Relaxed structures from a DFT study of these cases:
- MoO2Cl2 adsorbed on a full inhibitor layer of aniline (bound by aniline + OH* → C6H6N* + H2O; 2.7 per nm²) on amorphous MoO3 with 4.1 OH per nm² (a model of molybdenum's native oxide)
- the reaction O-H* + MoO2Cl2 → O-MoO2Cl* + HCl at a full inhibitor layer of aniline (bound by aniline + OH* → C6H6N* + H2O; 2.7 per nm²) on amorphous MoO3 with 4.1 OH per nm² (a model of molybdenum's native oxide)
- the reaction [C6H6N]* + MoO2Cl2 → Cl* + [C6H6N]MoO2Cl at a full inhibitor layer of aniline (bound by aniline + OH* → C6H6N* + H2O; 2.7 per nm²) on amorphous MoO3 with 4.1 OH per nm² (a model of molybdenum's native oxide)
- MoO2Cl2 adsorbed on a full inhibitor layer of aniline (bound by aniline + OH* → C6H6N* + H2O; 2.7 per nm²), less one molecule per cell, on amorphous MoO3 with 4.1 OH per nm² (a model of molybdenum's native oxide)
- the reaction O-H* + MoO2Cl2 → O-MoO2Cl* + HCl at a full inhibitor layer of aniline (bound by aniline + OH* → C6H6N* + H2O; 2.7 per nm²), less one molecule per cell, on amorphous MoO3 with 4.1 OH per nm² (a model of molybdenum's native oxide)
- the reaction [C6H5N]H* + MoO2Cl2 → [C6H5N]MoO2Cl* + HCl at a full inhibitor layer of aniline (bound by aniline + OH* → C6H6N* + H2O; 2.7 per nm²), less one molecule per cell, on amorphous MoO3 with 4.1 OH per nm² (a model of molybdenum's native oxide)

They can include metastable forms and reference structures, such as a clean host or a free molecule. Learned potentials proposed many of the starting structures, and made any amorphous part.

A slab (C18Cl2H21Mo25N3O74), relaxed in r2SCAN+rVV10 with the first 43 atoms held:
143
Lattice="13 0 0 -6.5 11.2583 0 0 0 30" pbc="T T F"
O -2.151 4.494 6
O -0.95 9.185 7.229
O 8.567 1.091 7.396
Mo -2.117 4.834 7.626
O -1.539 6.527 7.747
O 6.435 5.624 7.984
O 9.152 5.327 8.115
O -0.499 4.087 8.322
O 10.257 3.019 8.43
O 5.813 8.746 8.506
O 2.169 2.164 8.592
O 3.189 4.625 8.637
Mo -1.074 8.255 8.609
O 0.763 7.199 8.722
Mo 8.963 1.84 8.828
O 2.924 8.847 8.979
O 7.749 3.328 9.081
Mo 7.602 5.463 9.164
O -2.623 8.65 9.317
O 4.824 2.537 9.488
Mo 2.947 3.269 9.6
O 0.022 9.267 9.84
O 9.829 0.616 9.915
O -0.38 1.605 9.937
O 7.693 7.056 9.885
Mo 1.635 8.255 9.87
Mo -0.291 3.282 9.985
O -5.095 9.765 10.029
O 7.378 1.193 10.089
Mo 6.277 8.704 10.109
O -2.503 11.09 10.23
Mo 6.331 2.698 10.397
O 1.331 3.843 10.587
O 6.424 4.612 10.554
O -1.199 6.78 10.633
O 5.244 7.024 10.683
O 5.21 9.742 10.908
Mo -3.538 9.984 10.949
O 9.081 5.018 10.977
O -1.529 3.874 11.064
O 2.178 7.141 11.236
O 3.85 4.557 11.278
O 2.118 9.838 11.312
O 2.967 2.052 11.441
Mo 9.031 0.249 11.627
O 9.079 2.445 11.7
Mo 4.888 5.778 11.898
O -2.695 8.59 11.988
O 5.986 2.469 12.061
Mo 9.665 4.043 12.282
Mo -1.502 7.216 12.258
O -4.115 10.883 12.346
O 7.218 8.257 12.359
O 10.305 0.186 12.707
O 0.142 7.778 12.747
O 7.531 0.526 12.851
O -2.106 5.695 12.932
Mo 2.691 1.674 13.115
O 0.764 1.856 13.113
O 6.12 5.143 13.078
O 3.922 6.707 13.087
Mo 1.998 7.265 13.252
O 4.537 0.83 13.435
O 11.085 2.993 13.483
O 8.596 4.39 13.613
Mo 6.219 1.192 13.906
O 3.159 3.094 13.883
Mo 7.189 8.398 14.089
O 1.535 5.945 14.199
Mo -0.585 2.209 14.332
O 2.287 8.596 14.252
O -1.851 7.821 14.446
O 6.521 2.826 14.625
O 5.874 9.453 14.565
O -4.319 9.054 14.767
O 2.323 0.653 14.92
Mo 6.685 4.761 14.925
O 7.122 6.743 14.875
O 11.946 0.737 15.222
O 6.358 0.162 15.268
O 0.074 3.305 15.443
O 5.224 4.929 15.708
H -1.394 10.67 15.726
O -2.249 10.178 15.925
H 8.603 6.641 15.974
Mo -2.38 8.211 16.032
H 9.957 0.98 16.206
O 10.059 3.052 16.171
O 7.864 4.617 16.247
O -3.495 6.566 16.359
Mo -4.148 10.917 16.385
N 9.885 0.005 16.507
H -0.712 4.599 16.535
Mo 5.105 10.331 16.458
O 4.539 8.764 16.576
O -5.896 10.584 16.662
Mo 9.831 4.531 17.014
O -1.059 7.882 16.996
H 8.198 1.873 17.176
H 1.305 5.138 17.219
C 2.234 11.048 17.248
N -1.297 4.946 17.304
O -3.762 9.086 17.347
H 2.475 8.913 17.484
O 2.81 0.732 17.592
C 7.92 0.896 17.554
C 1.87 9.778 17.721
H -4.537 8.645 17.757
C 0.876 5.515 18.142
C 6.774 0.738 18.314
C -0.519 5.499 18.306
H 6.158 1.601 18.536
C 0.714 9.634 18.475
N 5.221 10.47 18.452
O 9.33 4.279 18.605
O 7.063 8.27 18.736
H 0.436 8.649 18.826
C -0.09 10.735 18.773
H 10.246 1.367 19.006
H 2.762 6.012 19.017
C 12.167 0.393 19.091
C 1.688 5.999 19.152
C 11.276 1.449 19.329
O 4.49 7.724 19.322
H -5.309 10.945 19.332
H -0.994 10.605 19.356
C 0.493 0.491 19.534
C -1.083 6.012 19.482
Mo 5.677 8.899 19.522
H -2.161 6.03 19.599
C -1.28 2.579 19.991
H 2.362 9.987 19.975
C 0.924 1.631 20.198
H 11.028 3.392 20.167
C 1.128 6.486 20.331
C 0.042 2.678 20.423
H 1.956 1.703 20.517
C -0.257 6.492 20.487
H 0.378 3.579 20.922
Cl 3.084 10.116 21.047
H 1.768 6.877 21.113
H -0.697 6.887 21.395
Cl 6.285 9.006 21.707

A slab (C18ClH20Mo25N3O74), relaxed in r2SCAN+rVV10 with the first 43 atoms held:
141
Lattice="13 0 0 -6.5 11.2583 0 0 0 30" pbc="T T F"
O -2.151 4.494 6
O -0.95 9.185 7.229
O 8.567 1.091 7.396
Mo -2.117 4.834 7.626
O -1.539 6.527 7.747
O 6.435 5.624 7.984
O 9.152 5.327 8.115
O -0.499 4.087 8.322
O 10.257 3.019 8.43
O 5.813 8.746 8.506
O 2.169 2.164 8.592
O 3.189 4.625 8.637
Mo -1.074 8.255 8.609
O 0.763 7.199 8.722
Mo 8.963 1.84 8.828
O 2.924 8.847 8.979
O 7.749 3.328 9.081
Mo 7.602 5.463 9.164
O -2.623 8.65 9.317
O 4.824 2.537 9.488
Mo 2.947 3.269 9.6
O 0.022 9.267 9.84
O 9.829 0.616 9.915
O -0.38 1.605 9.937
O 7.693 7.056 9.885
Mo 1.635 8.255 9.87
Mo -0.291 3.282 9.985
O -5.095 9.765 10.029
O 7.378 1.193 10.089
Mo 6.277 8.704 10.109
O -2.503 11.09 10.23
Mo 6.331 2.698 10.397
O 1.331 3.843 10.587
O 6.424 4.612 10.554
O -1.199 6.78 10.633
O 5.244 7.024 10.683
O 5.21 9.742 10.908
Mo -3.538 9.984 10.949
O 9.081 5.018 10.977
O -1.529 3.874 11.064
O 2.178 7.141 11.236
O 3.85 4.557 11.278
O 2.118 9.838 11.312
O 2.966 2.054 11.441
Mo 9.033 0.25 11.628
O 9.079 2.445 11.698
Mo 4.888 5.778 11.899
O -2.693 8.592 11.991
O 5.984 2.469 12.061
Mo 9.665 4.043 12.282
Mo -1.502 7.216 12.259
O -4.117 10.883 12.345
O 7.228 8.256 12.359
O 10.305 0.187 12.709
O 0.141 7.779 12.747
O 7.532 0.529 12.848
O -2.109 5.696 12.932
Mo 2.691 1.674 13.114
O 0.765 1.863 13.113
O 6.12 5.142 13.079
O 3.923 6.708 13.086
Mo 1.999 7.271 13.251
O 4.533 0.829 13.434
O 11.085 2.997 13.481
O 8.594 4.387 13.612
Mo 6.218 1.191 13.903
O 3.159 3.091 13.886
Mo 7.19 8.398 14.089
O 1.538 5.956 14.205
O 2.29 8.607 14.243
Mo -0.583 2.218 14.332
O -1.846 7.814 14.457
O 6.521 2.823 14.627
O 5.871 9.452 14.555
O -4.321 9.057 14.774
O 2.312 0.647 14.919
Mo 6.689 4.759 14.923
O 7.125 6.743 14.876
O 11.953 0.745 15.221
O 6.358 0.155 15.259
O 0.075 3.317 15.441
O 5.23 4.93 15.708
H -1.394 10.667 15.726
O -2.249 10.175 15.921
H 8.616 6.639 15.975
Mo -2.37 8.208 16.044
H 9.967 0.991 16.221
O 10.073 3.053 16.168
O 7.87 4.615 16.244
O -3.486 6.561 16.368
Mo 5.101 10.335 16.445
Mo -4.153 10.904 16.378
N 9.888 0.015 16.52
H -0.703 4.598 16.564
O 4.526 8.773 16.566
O -5.901 10.567 16.671
Mo 9.833 4.526 17.018
O -1.045 7.887 17.006
H 8.17 1.883 17.085
N -1.298 4.941 17.327
H 1.305 5.139 17.287
C 2.236 11.07 17.259
O -3.752 9.083 17.359
C 7.905 0.922 17.508
O 2.807 0.721 17.583
H 2.516 8.955 17.601
H -4.495 8.659 17.837
C 1.893 9.818 17.791
C 0.859 5.516 18.201
C 6.759 0.78 18.268
C -0.538 5.497 18.341
H 6.125 1.641 18.445
C 0.739 9.691 18.544
N 5.196 10.48 18.459
O 9.318 4.267 18.604
C -0.084 10.791 18.782
H 0.475 8.721 18.942
O 7.187 8.409 19.038
C 12.124 0.414 19.105
H 10.153 1.286 19.13
H 2.728 6.019 19.109
C 1.652 6.004 19.225
H -5.315 11.058 19.247
O 4.556 7.742 19.257
C 11.191 1.415 19.41
H -0.991 10.673 19.364
C 0.463 0.569 19.486
C -1.125 6.012 19.505
H -2.204 6.029 19.602
Mo 5.658 8.973 19.574
C -1.389 2.556 20.071
C 0.866 1.718 20.153
H 10.889 3.332 20.29
H 1.906 1.834 20.427
C -0.055 2.716 20.439
C 1.069 6.49 20.393
C -0.319 6.495 20.523
H 0.261 3.624 20.937
H 1.692 6.884 21.187
H -0.777 6.891 21.422
Cl 5.683 9.32 21.813

A slab (C18ClH20Mo25N3O74), relaxed in r2SCAN+rVV10 with the first 43 atoms held:
141
Lattice="13 0 0 -6.5 11.2583 0 0 0 30" pbc="T T F"
O -2.151 4.494 6
O -0.95 9.185 7.229
O 8.567 1.091 7.396
Mo -2.117 4.834 7.626
O -1.539 6.527 7.747
O 6.435 5.624 7.984
O 9.152 5.327 8.115
O -0.499 4.087 8.322
O 10.257 3.019 8.43
O 5.813 8.746 8.506
O 2.169 2.164 8.592
O 3.189 4.625 8.637
Mo -1.074 8.255 8.609
O 0.763 7.199 8.722
Mo 8.963 1.84 8.828
O 2.924 8.847 8.979
O 7.749 3.328 9.081
Mo 7.602 5.463 9.164
O -2.623 8.65 9.317
O 4.824 2.537 9.488
Mo 2.947 3.269 9.6
O 0.022 9.267 9.84
O 9.829 0.616 9.915
O -0.38 1.605 9.937
O 7.693 7.056 9.885
Mo 1.635 8.255 9.87
Mo -0.291 3.282 9.985
O -5.095 9.765 10.029
O 7.378 1.193 10.089
Mo 6.277 8.704 10.109
O -2.503 11.09 10.23
Mo 6.331 2.698 10.397
O 1.331 3.843 10.587
O 6.424 4.612 10.554
O -1.199 6.78 10.633
O 5.244 7.024 10.683
O 5.21 9.742 10.908
Mo -3.538 9.984 10.949
O 9.081 5.018 10.977
O -1.529 3.874 11.064
O 2.178 7.141 11.236
O 3.85 4.557 11.278
O 2.118 9.838 11.312
O 3.004 2.066 11.455
Mo 9.035 0.247 11.624
O 9.084 2.452 11.712
Mo 4.898 5.77 11.893
O -2.712 8.58 11.975
O 5.996 2.471 12.066
Mo 9.671 4.049 12.29
Mo -1.501 7.223 12.258
O -4.106 10.895 12.341
O 7.068 8.273 12.384
O 10.306 0.179 12.706
O 0.155 7.772 12.732
O 7.547 0.526 12.861
O -2.107 5.704 12.931
Mo 2.743 1.672 13.129
O 0.837 1.925 13.104
O 6.121 5.085 13.066
O 3.932 6.683 13.091
Mo 1.989 7.22 13.246
O 4.567 0.795 13.418
O 11.119 3.025 13.456
O 8.611 4.386 13.645
Mo 6.235 1.195 13.908
O 3.258 3.071 13.909
O 1.522 5.861 14.135
Mo 7.079 8.363 14.119
Mo -0.541 2.234 14.298
O 2.276 8.511 14.298
O -1.821 7.866 14.394
O 6.597 2.829 14.649
O -4.455 9.127 14.672
O 5.675 9.25 14.739
O 7.14 6.672 14.799
Mo 6.71 4.772 14.903
O 2.351 0.648 14.964
O 11.968 0.724 15.035
O 6.356 0.161 15.259
O 0.051 3.238 15.545
H 9.847 0.639 15.615
O 5.213 4.923 15.605
H -1.424 10.619 15.737
O 10.079 3.306 15.963
Mo -2.237 8.104 16.042
O -2.244 10.102 15.962
N 3.316 11.063 16.199
O -3.14 6.433 16.317
O 7.77 4.714 16.445
Mo -4.149 10.818 16.369
Mo 5.114 10.346 16.478
O -5.888 10.46 16.644
H 8.359 1.912 16.718
H -0.659 4.046 16.917
Mo 9.939 4.671 16.94
O -0.818 7.887 16.904
C 2.205 11.07 17.032
O -3.767 8.872 17.227
C 8.034 1.027 17.252
O 4.78 8.934 17.321
H -4.546 8.303 17.38
N -1.236 4.642 17.54
H 1.373 4.743 17.493
H 2.262 8.969 17.486
O 2.785 0.547 17.652
C 1.763 9.91 17.678
O 7.131 7.004 17.819
H 11.114 1.203 17.911
N 11.664 0.356 18.01
C 6.945 1.084 18.107
H 6.421 2.021 18.253
C 0.934 5.298 18.315
O 5.804 4.628 18.367
C -0.464 5.336 18.451
Mo 7.275 5.438 18.472
C 0.665 9.977 18.517
O 9.044 4.548 18.553
C 0.003 11.185 18.738
H 0.308 9.072 18.989
C 12.545 0.433 19.071
H 2.805 5.968 19.099
H 6.553 9.595 19.072
C 1.728 5.988 19.213
H -0.785 2.539 19.371
H -0.868 11.219 19.381
C -1.054 6.057 19.5
C 6.729 10.557 19.536
H -2.132 6.064 19.612
C -0.246 1.663 19.716
C 1.142 6.7 20.257
C -0.245 6.726 20.4
C -5.383 10.67 20.593
Cl 7.44 5.877 20.706
C 0.646 1.763 20.768
H -4.859 9.786 20.939
H 1.767 7.238 20.96
C 1.341 0.639 21.208
H 0.805 2.724 21.243
H -0.695 7.274 21.219
H 2.046 0.72 22.026
